Relaxed structures: Fm-3m BaO(100) on Pm-3m PbTiO3(100)

1 cell of BaO(100) on 1 of PbTiO3(100), with [01-1] along [010]; the film is strained by +0.7% and +0.7% in the plane and −0.2% along its normal. The learned potential PET-MAD placed the film on the substrate, for up to three pairs of terminations. DFT then relaxed up to 6 Å on each side of the interface, with the rest of the substrate held and the rest of the film rigid, and the same atoms of each slab alone.

The interface (7 Ba, 22 O, 5 Pb and 5 Ti atoms), relaxed in r2SCAN+rVV10:
39
Lattice="3.9296 0 0 0 3.9296 0 0 0 50.4" pbc="T T F"
Pb 0.438 0.048 7.168
O 1.829 1.958 7.154
Ti 2.093 1.986 9.028
O 1.842 3.921 9.037
O 3.89 1.934 9.075
Pb 0.21 0.032 11.083
O 1.879 1.951 11.05
O 1.965 0 13.011
O 0 1.965 13.011
Ti 1.965 1.965 13.011
Pb 0 0 14.976
O 1.965 1.965 14.976
O 1.965 0 16.941
O 0 1.965 16.941
Ti 1.965 1.965 16.941
Pb 0 0 18.905
O 1.965 1.965 18.905
O 0.026 1.907 20.865
Ti 1.915 2.035 20.869
O 2.005 3.895 20.858
Pb 3.821 0.186 22.814
O 2.014 1.885 22.834
O 0.022 1.927 24.817
Ti 1.922 2.028 24.836
O 1.99 3.898 24.826
Ba 3.922 0.014 26.749
O 1.972 1.955 26.798
Ba 1.96 1.981 29.536
O 3.916 0.02 29.557
Ba 3.925 0.017 32.272
O 1.96 1.982 32.272
O 3.925 0.017 35.023
Ba 1.96 1.982 35.023
Ba 3.925 0.017 37.775
O 1.96 1.982 37.775
Ba 1.964 1.986 40.54
O 3.916 0.02 40.597
O 1.954 1.972 43.122
Ba 3.924 0.016 43.253

The strained slab of Fm-3m BaO(100) alone (7 Ba and 7 O atoms), relaxed in r2SCAN+rVV10:
14
Lattice="3.9296 0 0 0 3.9296 0 0 0 30.24" pbc="T T F"
Ba 0 0.019 6.9
O 1.945 1.999 7.032
O 3.924 0.024 9.533
Ba 1.965 1.984 9.611
Ba 3.927 0.021 12.375
O 1.963 1.986 12.375
O 3.927 0.021 15.126
Ba 1.963 1.986 15.126
Ba 3.927 0.021 17.877
O 1.963 1.986 17.877
Ba 1.966 1.99 20.643
O 3.918 0.025 20.7
O 1.956 1.977 23.225
Ba 3.926 0.02 23.356
